Relaxed structures: P-4m2 InGaSb2(100) [zincblende (110)] on Pnma InSbS3(001)

5 cells of InGaSb2(100) on 4 of InSbS3(001), with [01-1] along [010]; the film is strained by +3.6% and −3.1% in the plane and −0.3% along its normal. The learned potential PET-MAD placed the film on the substrate, for up to three pairs of terminations. DFT then relaxed up to 6 Å on each side of the interface, with the rest of the substrate held and the rest of the film rigid, and the same atoms of each slab alone.

The interface (25 Ga, 49 In, 72 S and 74 Sb atoms), relaxed in r2SCAN+rVV10:
220
Lattice="-7.6539 0 0 -3.827 -18.6296 0 0 0 56" pbc="T T F"
S -8.61 -10.983 7.344
S -4.783 -10.983 7.344
S -4.783 -1.668 7.344
S -0.956 -1.668 7.344
Sb -6.692 -9.516 8.275
Sb -2.865 -9.516 8.275
Sb -6.692 -0.201 8.275
Sb -2.865 -0.201 8.275
S -10.522 -14.106 8.469
S -6.695 -14.106 8.469
S -6.695 -4.791 8.469
S -2.868 -4.791 8.469
In -8.607 -12.669 9.357
In -4.78 -12.669 9.357
In -4.78 -3.354 9.357
In -0.953 -3.354 9.357
S -8.612 -17.178 9.911
S -4.785 -17.178 9.911
S -8.612 -7.864 9.911
S -4.785 -7.864 9.911
S -6.693 -10.856 10.333
S -2.866 -10.856 10.333
S -6.693 -1.542 10.333
S -2.866 -1.542 10.333
In -10.519 -15.336 10.691
In -6.692 -15.336 10.691
In -6.692 -6.021 10.691
In -2.865 -6.021 10.691
S -8.605 -13.917 11.63
S -4.778 -13.917 11.63
S -4.778 -4.603 11.63
S -0.951 -4.603 11.63
Sb -8.61 -18.406 12.097
Sb -4.783 -18.406 12.097
Sb -8.61 -9.091 12.097
Sb -4.783 -9.091 12.097
S -10.524 -16.859 12.835
S -6.697 -16.859 12.835
S -6.697 -7.544 12.835
S -2.87 -7.544 12.835
S -6.697 -12.202 13.993
S -2.87 -12.202 13.993
S -6.697 -2.887 13.993
S -2.87 -2.887 13.993
Sb -8.611 -13.73 14.775
Sb -4.784 -13.73 14.775
Sb -4.784 -4.416 14.775
Sb -0.957 -4.416 14.775
S -8.611 -18.599 15.19
S -4.784 -18.599 15.19
S -8.611 -9.284 15.19
S -4.784 -9.284 15.19
In -6.697 -10.715 16.146
In -2.87 -10.715 16.146
In -6.697 -1.4 16.146
In -2.87 -1.4 16.146
S -10.524 -15.453 16.524
S -6.697 -15.453 16.524
S -6.697 -6.138 16.524
S -2.87 -6.138 16.524
S -8.611 -12.491 16.971
S -4.784 -12.491 16.971
S -4.784 -3.176 16.971
S -0.957 -3.176 16.971
In -8.611 -17.23 17.349
In -4.784 -17.23 17.349
In -8.611 -7.915 17.349
In -4.784 -7.915 17.349
S -6.697 -9.346 18.305
S -2.87 -9.346 18.305
S -6.697 -0.031 18.305
S -2.87 -0.031 18.305
Sb -10.524 -14.214 18.719
Sb -6.697 -14.214 18.719
Sb -6.697 -4.899 18.719
Sb -2.87 -4.899 18.719
S -8.611 -15.743 19.501
S -4.784 -15.743 19.501
S -8.611 -6.428 19.501
S -4.784 -6.428 19.501
S -8.611 -11.085 20.659
S -4.784 -11.085 20.659
S -4.784 -1.771 20.659
S -0.957 -1.771 20.659
Sb -6.702 -0.26 21.31
Sb -6.692 -9.551 21.372
Sb -2.871 -0.133 21.444
Sb -2.87 -9.516 21.451
S -2.876 -13.969 21.814
S -6.703 -4.704 21.842
S -6.678 -14.032 21.85
S -2.872 -4.732 21.864
In -8.576 -12.59 22.776
In -4.809 -12.579 22.809
In -4.771 -3.296 22.758
In -0.973 -3.298 22.77
S -8.478 -17.137 23.11
S -4.858 -17.091 23.107
S -8.654 -7.779 23.156
S -4.754 -7.731 23.223
S -6.686 -10.765 23.583
S -2.865 -10.768 23.633
S -6.689 -1.425 23.572
S -2.843 -1.448 23.588
In -10.52 -15.247 23.986
In -6.672 -15.297 24.122
In -6.695 -5.909 24.084
In -2.89 -5.968 24.171
S -8.599 -13.857 24.959
S -4.764 -13.852 25.019
S -4.787 -4.45 25.014
S -0.975 -4.497 25.011
Sb -4.736 -18.487 25.149
Sb -8.584 -18.494 25.157
Sb -8.654 -9.14 25.197
Sb -4.842 -9.061 25.34
S -10.46 -16.912 25.863
S -6.763 -7.484 26.078
S -6.67 -17.024 26.219
S -2.846 -7.696 26.231
Sb -1.843 -1.872 28.373
Sb -8.628 -13.159 28.473
Sb -4.087 -5.565 28.508
Sb -6.296 -9.523 28.665
Sb -11.111 -16.877 28.921
In -6.057 -17.797 28.994
In -6.517 -6.765 29.076
In -3.447 -14.133 29.222
In -8.842 -10.492 29.215
In -4.3 -2.881 29.16
Ga -3.102 -6.386 30.838
Sb -8.296 -5.406 30.796
Ga -0.845 -2.685 30.758
Sb -7.621 -16.567 30.94
Ga -7.718 -13.87 30.888
Sb -5.242 -12.895 30.946
Sb -2.922 -9.107 30.898
Sb -6.054 -1.66 30.94
Ga -5.323 -10.23 31.012
Ga -10.03 -17.618 31.148
In -6.191 -17.68 33.104
Sb -8.853 -13.005 33.146
In -9.182 -10.181 33.127
In -6.919 -6.421 33.077
Sb -4.251 -5.586 33.124
In -4.618 -2.775 33.125
Sb -1.971 -1.868 33.083
In -3.829 -13.927 33.154
Sb -6.551 -9.257 33.16
Sb -3.581 -16.731 33.28
Ga -9.94 -17.636 35.353
Sb -7.509 -16.607 35.355
Ga -7.644 -13.91 35.353
Sb -5.213 -12.881 35.355
Ga -5.348 -10.184 35.353
Sb -2.917 -9.155 35.355
Ga -3.052 -6.458 35.353
Sb -8.275 -5.429 35.355
Ga -0.755 -2.732 35.353
Sb -5.978 -1.703 35.355
In -6.135 -17.661 37.571
Sb -3.505 -16.755 37.57
In -3.838 -13.935 37.571
Sb -8.863 -13.029 37.57
In -9.196 -10.209 37.571
Sb -6.567 -9.303 37.57
In -6.9 -6.483 37.571
Sb -4.27 -5.577 37.57
In -4.604 -2.757 37.571
Sb -1.974 -1.851 37.57
Ga -9.94 -17.636 39.785
Sb -7.509 -16.607 39.786
Ga -7.644 -13.91 39.785
Sb -5.213 -12.881 39.786
Ga -5.348 -10.184 39.785
Sb -2.917 -9.155 39.786
Ga -3.052 -6.458 39.785
Sb -8.275 -5.429 39.786
Ga -0.755 -2.732 39.785
Sb -5.978 -1.703 39.786
In -6.135 -17.661 42.002
Sb -3.505 -16.755 42.001
In -3.838 -13.935 42.002
Sb -8.863 -13.029 42.001
In -9.196 -10.209 42.002
Sb -6.567 -9.303 42.001
In -6.9 -6.483 42.002
Sb -4.27 -5.577 42.001
In -4.604 -2.757 42.002
Sb -1.974 -1.851 42.001
Ga -9.94 -17.636 44.216
Sb -7.509 -16.607 44.218
Ga -7.644 -13.91 44.216
Sb -5.213 -12.881 44.218
Ga -5.348 -10.184 44.216
Sb -2.917 -9.155 44.218
Ga -3.052 -6.458 44.216
Sb -8.275 -5.429 44.218
Ga -0.755 -2.732 44.216
Sb -5.978 -1.703 44.218
Sb -3.54 -16.715 46.378
Sb -8.897 -12.989 46.378
Sb -6.601 -9.263 46.378
Sb -4.305 -5.537 46.378
Sb -2.009 -1.811 46.378
In -6.188 -17.61 46.537
In -3.892 -13.884 46.537
In -9.249 -10.158 46.537
In -6.953 -6.432 46.537
In -4.657 -2.706 46.537
Ga -9.552 -17.855 48.087
Ga -7.256 -14.13 48.087
Ga -4.96 -10.404 48.087
Ga -2.663 -6.678 48.087
Ga -8.021 -2.952 48.087
Sb -7.372 -16.643 48.948
Sb -5.076 -12.917 48.948
Sb -2.78 -9.191 48.948
Sb -8.137 -5.466 48.948
Sb -5.841 -1.74 48.948

The strained slab of P-4m2 InGaSb2(100) [zincblende (110)] alone (25 Ga, 25 In and 50 Sb atoms), relaxed in r2SCAN+rVV10:
100
Lattice="-7.6539 0 0 -3.827 -18.6296 0 0 0 33.6" pbc="T T F"
Sb -10.851 -16.893 6.585
Sb -8.555 -13.168 6.585
Sb -6.259 -9.442 6.586
Sb -3.962 -5.716 6.585
Sb -1.667 -1.99 6.585
In -5.642 -17.945 7.322
In -3.346 -14.219 7.322
In -8.703 -10.493 7.323
In -6.407 -6.767 7.322
In -4.111 -3.041 7.322
Ga -9.863 -17.643 8.945
Ga -7.567 -13.917 8.945
Ga -5.27 -10.191 8.945
Ga -2.974 -6.465 8.946
Ga -0.678 -2.739 8.945
Sb -7.421 -16.618 8.995
Sb -5.125 -12.892 8.996
Sb -2.828 -9.165 8.996
Sb -8.186 -5.44 8.995
Sb -5.89 -1.714 8.995
In -6.025 -17.701 11.212
Sb -11.037 -16.795 11.204
In -3.728 -13.975 11.212
Sb -8.74 -13.068 11.204
In -9.086 -10.249 11.212
Sb -6.444 -9.343 11.204
In -6.79 -6.523 11.212
Sb -4.148 -5.617 11.204
In -4.494 -2.797 11.212
Sb -1.852 -1.891 11.204
Ga -9.822 -17.661 13.422
Sb -7.392 -16.632 13.424
Ga -7.526 -13.935 13.422
Sb -5.095 -12.906 13.424
Ga -5.23 -10.21 13.422
Sb -2.799 -9.18 13.424
Ga -2.934 -6.484 13.422
Sb -8.157 -5.454 13.424
Ga -0.638 -2.758 13.422
Sb -5.861 -1.728 13.424
In -6.017 -17.686 15.639
Sb -11.041 -16.78 15.639
In -3.721 -13.96 15.639
Sb -8.745 -13.054 15.639
In -9.078 -10.234 15.639
Sb -6.449 -9.328 15.639
In -6.782 -6.508 15.639
Sb -4.153 -5.602 15.639
In -4.486 -2.782 15.639
Sb -1.857 -1.876 15.639
Ga -9.822 -17.661 17.853
Sb -7.392 -16.632 17.855
Ga -7.526 -13.935 17.853
Sb -5.095 -12.906 17.855
Ga -5.23 -10.21 17.853
Sb -2.799 -9.18 17.855
Ga -2.934 -6.484 17.853
Sb -8.157 -5.454 17.855
Ga -0.638 -2.758 17.853
Sb -5.861 -1.728 17.855
In -6.017 -17.686 20.071
Sb -11.041 -16.78 20.07
In -3.721 -13.96 20.071
Sb -8.745 -13.054 20.07
In -9.078 -10.234 20.071
Sb -6.449 -9.328 20.07
In -6.782 -6.508 20.071
Sb -4.153 -5.602 20.07
In -4.486 -2.782 20.071
Sb -1.857 -1.876 20.07
Ga -9.822 -17.661 22.285
Sb -7.392 -16.632 22.286
Ga -7.526 -13.935 22.285
Sb -5.095 -12.906 22.286
Ga -5.23 -10.21 22.285
Sb -2.799 -9.18 22.286
Ga -2.934 -6.484 22.285
Sb -8.157 -5.454 22.286
Ga -0.638 -2.758 22.285
Sb -5.861 -1.728 22.286
Sb -11.076 -16.74 24.447
Sb -8.78 -13.014 24.447
Sb -6.484 -9.288 24.447
Sb -4.187 -5.562 24.447
Sb -1.891 -1.836 24.447
In -6.07 -17.635 24.606
In -3.774 -13.909 24.606
In -9.132 -10.183 24.606
In -6.836 -6.457 24.606
In -4.54 -2.732 24.606
Ga -9.434 -17.881 26.156
Ga -7.138 -14.155 26.156
Ga -4.842 -10.429 26.156
Ga -2.546 -6.703 26.156
Ga -7.903 -2.977 26.156
Sb -7.254 -16.669 27.017
Sb -4.958 -12.943 27.017
Sb -2.662 -9.217 27.017
Sb -8.02 -5.491 27.017
Sb -5.724 -1.765 27.017

The interface (25 Ga, 49 In, 72 S and 74 Sb atoms), relaxed in r2SCAN+rVV10:
220
Lattice="-7.6539 0 0 -3.827 -18.6296 0 0 0 56" pbc="T T F"
S -8.61 -10.983 7.377
S -4.783 -10.983 7.377
S -4.783 -1.668 7.377
S -0.956 -1.668 7.377
Sb -6.692 -9.516 8.308
Sb -2.865 -9.516 8.308
Sb -6.692 -0.201 8.308
Sb -2.865 -0.201 8.308
S -10.522 -14.106 8.502
S -6.695 -14.106 8.502
S -6.695 -4.791 8.502
S -2.868 -4.791 8.502
In -8.607 -12.669 9.39
In -4.78 -12.669 9.39
In -4.78 -3.354 9.39
In -0.953 -3.354 9.39
S -8.612 -17.178 9.944
S -4.785 -17.178 9.944
S -8.612 -7.864 9.944
S -4.785 -7.864 9.944
S -6.693 -10.856 10.366
S -2.866 -10.856 10.366
S -6.693 -1.542 10.366
S -2.866 -1.542 10.366
In -10.519 -15.336 10.724
In -6.692 -15.336 10.724
In -6.692 -6.021 10.724
In -2.865 -6.021 10.724
S -8.605 -13.917 11.662
S -4.778 -13.917 11.662
S -4.778 -4.603 11.662
S -0.951 -4.603 11.662
Sb -8.61 -18.406 12.13
Sb -4.783 -18.406 12.13
Sb -8.61 -9.091 12.13
Sb -4.783 -9.091 12.13
S -10.524 -16.859 12.868
S -6.697 -16.859 12.868
S -6.697 -7.544 12.868
S -2.87 -7.544 12.868
S -6.697 -12.202 14.026
S -2.87 -12.202 14.026
S -6.697 -2.887 14.026
S -2.87 -2.887 14.026
Sb -8.611 -13.73 14.808
Sb -4.784 -13.73 14.808
Sb -4.784 -4.416 14.808
Sb -0.957 -4.416 14.808
S -8.611 -18.599 15.223
S -4.784 -18.599 15.223
S -8.611 -9.284 15.223
S -4.784 -9.284 15.223
In -6.697 -10.715 16.179
In -2.87 -10.715 16.179
In -6.697 -1.4 16.179
In -2.87 -1.4 16.179
S -10.524 -15.453 16.557
S -6.697 -15.453 16.557
S -6.697 -6.138 16.557
S -2.87 -6.138 16.557
S -8.611 -12.491 17.004
S -4.784 -12.491 17.004
S -4.784 -3.176 17.004
S -0.957 -3.176 17.004
In -8.611 -17.23 17.382
In -4.784 -17.23 17.382
In -8.611 -7.915 17.382
In -4.784 -7.915 17.382
S -6.697 -9.346 18.338
S -2.87 -9.346 18.338
S -6.697 -0.031 18.338
S -2.87 -0.031 18.338
Sb -10.524 -14.214 18.752
Sb -6.697 -14.214 18.752
Sb -6.697 -4.899 18.752
Sb -2.87 -4.899 18.752
S -8.611 -15.743 19.534
S -4.784 -15.743 19.534
S -8.611 -6.428 19.534
S -4.784 -6.428 19.534
S -8.611 -11.085 20.692
S -4.784 -11.085 20.692
S -4.784 -1.771 20.692
S -0.957 -1.771 20.692
Sb -2.867 -9.553 21.421
Sb -2.873 -0.239 21.409
Sb -6.696 -9.525 21.474
Sb -6.699 -0.193 21.454
S -10.496 -14.015 21.915
S -6.684 -13.996 21.911
S -6.687 -4.71 21.926
S -2.856 -4.698 21.918
In -4.75 -12.589 22.842
In -4.777 -3.277 22.838
In -0.935 -3.272 22.843
In -8.602 -12.579 22.864
S -8.609 -17.062 23.228
S -4.707 -17.085 23.157
S -8.567 -7.735 23.248
S -4.8 -7.741 23.235
S -2.854 -10.746 23.633
S -6.662 -1.435 23.633
S -2.855 -1.432 23.623
S -6.689 -10.755 23.657
In -10.493 -15.268 24.188
In -6.669 -15.242 24.15
In -6.679 -5.939 24.222
In -2.857 -5.904 24.179
S -8.582 -13.819 25.09
S -4.751 -13.814 25.06
S -4.774 -4.472 25.087
S -0.935 -4.465 25.085
Sb -4.733 -18.43 25.209
Sb -8.567 -18.387 25.296
Sb -8.593 -9.06 25.307
Sb -4.759 -9.073 25.302
S -6.595 -16.912 26.103
S -10.515 -16.953 26.221
S -2.864 -7.54 26.163
S -6.668 -7.635 26.276
Sb -5.703 -13.12 28.889
Sb -8.723 -5.628 28.879
Sb -6.478 -1.865 28.867
Sb -3.38 -9.441 28.986
Sb -8.032 -16.846 29.134
Ga -3.24 -6.866 29.745
Ga -7.855 -14.299 29.849
Ga -5.577 -10.627 29.822
Ga -0.971 -3.116 29.758
Ga -10.234 -18.03 29.867
In -4.49 -14.047 31.306
In -7.523 -6.593 31.286
In -5.233 -2.879 31.258
In -2.16 -10.36 31.387
In -6.771 -17.823 31.452
Sb -7.188 -9.415 31.527
Sb -4.877 -5.704 31.486
Sb -2.588 -1.998 31.533
Sb -4.173 -16.858 31.587
Sb -9.504 -13.161 31.561
Sb -5.77 -13.02 33.634
Sb -1.163 -5.589 33.623
Sb -6.526 -1.864 33.607
Ga -10.517 -17.788 33.725
Sb -8.091 -16.746 33.692
Ga -8.211 -14.048 33.728
Ga -5.918 -10.316 33.713
Sb -3.48 -9.281 33.651
Ga -3.622 -6.577 33.7
Ga -1.318 -2.893 33.719
In -6.725 -17.794 35.898
Sb -4.095 -16.888 35.897
In -4.429 -14.068 35.898
Sb -9.453 -13.162 35.897
In -2.133 -10.342 35.898
Sb -7.157 -9.436 35.897
In -7.49 -6.616 35.898
Sb -4.861 -5.71 35.897
In -5.194 -2.89 35.898
Sb -2.565 -1.984 35.897
Ga -10.531 -17.77 38.112
Sb -8.1 -16.74 38.113
Ga -8.234 -14.044 38.112
Sb -5.803 -13.014 38.113
Ga -5.938 -10.318 38.112
Sb -3.507 -9.289 38.113
Ga -3.642 -6.592 38.112
Sb -1.211 -5.563 38.113
Ga -1.346 -2.866 38.112
Sb -6.569 -1.837 38.113
In -6.725 -17.794 40.329
Sb -4.095 -16.888 40.328
In -4.429 -14.068 40.329
Sb -9.453 -13.162 40.328
In -2.133 -10.342 40.329
Sb -7.157 -9.436 40.328
In -7.49 -6.616 40.329
Sb -4.861 -5.71 40.328
In -5.194 -2.89 40.329
Sb -2.565 -1.984 40.328
Ga -10.531 -17.77 42.543
Sb -8.1 -16.74 42.544
Ga -8.234 -14.044 42.543
Sb -5.803 -13.014 42.544
Ga -5.938 -10.318 42.543
Sb -3.507 -9.289 42.544
Ga -3.642 -6.592 42.543
Sb -1.211 -5.563 42.544
Ga -1.346 -2.866 42.543
Sb -6.569 -1.837 42.544
In -6.725 -17.794 44.76
Sb -4.095 -16.888 44.759
In -4.429 -14.068 44.76
Sb -9.453 -13.162 44.759
In -2.133 -10.342 44.76
Sb -7.157 -9.436 44.759
In -7.49 -6.616 44.76
Sb -4.861 -5.71 44.759
In -5.194 -2.89 44.76
Sb -2.565 -1.984 44.759
Ga -10.55 -17.714 47.026
Sb -8.114 -16.691 46.974
Ga -8.254 -13.988 47.026
Sb -5.817 -12.965 46.974
Ga -5.958 -10.262 47.026
Sb -3.521 -9.239 46.974
Ga -3.662 -6.537 47.026
Sb -1.225 -5.513 46.974
Ga -1.365 -2.811 47.026
Sb -6.583 -1.787 46.974
In -6.326 -18.022 48.636
In -4.03 -14.296 48.636
In -9.387 -10.57 48.636
In -7.091 -6.845 48.636
In -4.795 -3.119 48.636
Sb -3.893 -16.959 49.39
Sb -9.251 -13.233 49.39
Sb -6.955 -9.507 49.39
Sb -4.659 -5.781 49.39
Sb -2.362 -2.055 49.39

The strained slab of P-4m2 InGaSb2(100) [zincblende (110)] alone (25 Ga, 25 In and 50 Sb atoms), relaxed in r2SCAN+rVV10:
100
Lattice="-7.6539 0 0 -3.827 -18.6296 0 0 0 33.6" pbc="T T F"
Sb -7.206 -16.911 6.576
Sb -4.91 -13.183 6.578
Sb -2.611 -9.458 6.574
Sb -7.971 -5.733 6.576
Sb -5.676 -2.007 6.576
Ga -9.375 -18.123 7.452
Ga -7.079 -14.398 7.452
Ga -4.781 -10.669 7.451
Ga -2.486 -6.945 7.452
Ga -7.845 -3.22 7.452
In -5.997 -17.888 8.968
In -3.701 -14.162 8.969
In -9.059 -10.436 8.967
In -6.762 -6.71 8.967
In -4.467 -2.984 8.967
Sb -11.018 -16.976 9.176
Sb -8.721 -13.25 9.176
Sb -6.425 -9.525 9.175
Sb -4.129 -5.798 9.175
Sb -1.834 -2.073 9.176
Sb -7.312 -16.865 11.276
Sb -5.016 -13.139 11.277
Sb -2.719 -9.412 11.276
Sb -8.076 -5.687 11.276
Sb -5.781 -1.961 11.276
Ga -9.754 -17.89 11.355
Ga -7.459 -14.165 11.355
Ga -5.162 -10.438 11.355
Ga -2.865 -6.712 11.355
Ga -8.224 -2.987 11.355
In -5.966 -17.902 13.533
Sb -10.99 -16.996 13.532
In -3.67 -14.176 13.533
Sb -8.694 -13.27 13.532
In -9.027 -10.45 13.533
Sb -6.398 -9.544 13.532
In -6.731 -6.724 13.533
Sb -4.102 -5.818 13.532
In -4.435 -2.998 13.533
Sb -1.806 -2.092 13.532
Ga -9.772 -17.877 15.747
Sb -7.341 -16.848 15.749
Ga -7.475 -14.151 15.747
Sb -5.045 -13.122 15.749
Ga -5.179 -10.425 15.747
Sb -2.748 -9.396 15.749
Ga -2.883 -6.7 15.747
Sb -8.106 -5.67 15.749
Ga -8.241 -2.974 15.747
Sb -5.81 -1.944 15.749
In -5.966 -17.902 17.964
Sb -10.99 -16.996 17.963
In -3.67 -14.176 17.964
Sb -8.694 -13.27 17.963
In -9.027 -10.45 17.964
Sb -6.398 -9.544 17.963
In -6.731 -6.724 17.964
Sb -4.102 -5.818 17.963
In -4.435 -2.998 17.964
Sb -1.806 -2.092 17.963
Ga -9.772 -17.877 20.178
Sb -7.341 -16.848 20.18
Ga -7.475 -14.151 20.178
Sb -5.045 -13.122 20.18
Ga -5.179 -10.425 20.178
Sb -2.748 -9.396 20.18
Ga -2.883 -6.7 20.178
Sb -8.106 -5.67 20.18
Ga -8.241 -2.974 20.178
Sb -5.81 -1.944 20.18
In -5.966 -17.902 22.396
Sb -10.99 -16.996 22.395
In -3.67 -14.176 22.396
Sb -8.694 -13.27 22.395
In -9.027 -10.45 22.396
Sb -6.398 -9.544 22.395
In -6.731 -6.724 22.396
Sb -4.102 -5.818 22.395
In -4.435 -2.998 22.396
Sb -1.806 -2.092 22.395
Sb -7.355 -16.799 24.609
Sb -5.058 -13.073 24.609
Sb -2.762 -9.347 24.609
Sb -8.12 -5.621 24.609
Sb -5.824 -1.895 24.609
Ga -9.791 -17.822 24.662
Ga -7.495 -14.096 24.662
Ga -5.199 -10.37 24.662
Ga -2.902 -6.644 24.662
Ga -0.606 -2.918 24.662
In -5.567 -18.13 26.271
In -3.271 -14.404 26.271
In -8.629 -10.678 26.271
In -6.332 -6.952 26.271
In -4.036 -3.226 26.271
Sb -10.788 -17.066 27.025
Sb -8.492 -13.34 27.025
Sb -6.196 -9.614 27.025
Sb -3.9 -5.888 27.025
Sb -1.603 -2.163 27.025
